Computed properties of Cs2K2ZrSe4 (C222)

Cs2K2ZrSe4 was built from Cs2Li2ZrSe4 (C222; itself a constructed crystal) by replacing Li by K.

How was it computed?
Structure relaxed by HSE06 in the program VASP. Relaxed separately: r2SCAN (VASP) and the machine-learned potential SevenNet-0+D3(BJ).

Computing times, on virtual CPUs of a shared Intel Xeon server
Method | k-points | One run
HSE06 (VASP) | 3×3×3 | 11 min on 16 CPUs
r2SCAN (VASP) | 5×5×4 | 4.3 min on 6 CPUs
TPSS (VASP) | 5×5×4 | 23 min on 2 CPUs
DD-RSH-CAM (VASP) | 3×3×2 | 6.9 min on 16 CPUs
SevenNet-0+D3(BJ) | n/a | under 1 s on 1 CPU
One run is the wall time to compute the 9-atom cell from scratch, at fixed geometry with those k-points, plus any analysis of its bands, orbitals and charges, which differs between methods. One run of DD-RSH-CAM (VASP) leaves out the run for its permittivity. Semilocal runs correct the energies, forces and stresses of HSE06 (VASP) for a coarse k-mesh, and a single run's time leaves them out.

A machine-learned potential finds that this structure, once disturbed, distorts and gains at least 39 meV per atom. The HSE06 k-mesh is coarse, which can put its gap about 0.05 eV off.

What does the calculation predict?
Property | HSE06 | r2SCAN | SevenNet-0+D3(BJ)
Band gap (eV) | 3.21 | 2.88 | n/a
Formation energy (eV/atom) | −1.392 | −1.458 | −1.180
Volume per atom (Å³) | 50.85 | 49.60 | 45.99
Harmonic-mean electron mass (m_e) | n/a | 0.574 | n/a
Highest TO phonon at Γ (cm⁻¹) | n/a | n/a | 252

In HSE06 the gap is direct; the valence edge is mainly Se p. The hybrid DD-RSH-CAM in the program VASP disagrees on the band gap, giving 4.67 eV. GAM typically makes a semiconductor's gap 0.7 eV too narrow. GAM in the program VASP disagrees on the band gap, giving 1.88 eV.

What is known of its stability?
At 0 K, PBEsol in the program VASP finds a vibration that is very soft or unstable.

Where are the atoms?
data_Cs2K2ZrSe4
_symmetry_space_group_name_H-M 'C222'
_symmetry_Int_Tables_number 21
_cell_length_a 7.627
_cell_length_b 15.169
_cell_length_c 7.912
_cell_angle_alpha 90
_cell_angle_beta 90
_cell_angle_gamma 90
loop_
_atom_site_label
_atom_site_fract_x
_atom_site_fract_y
_atom_site_fract_z
K1 0 0 0
K2 0 0.5 0.5
Se1 0.1838 0.6011 0.1831
Zr1 0 0.5 0
Cs1 0.25 0.25 0.176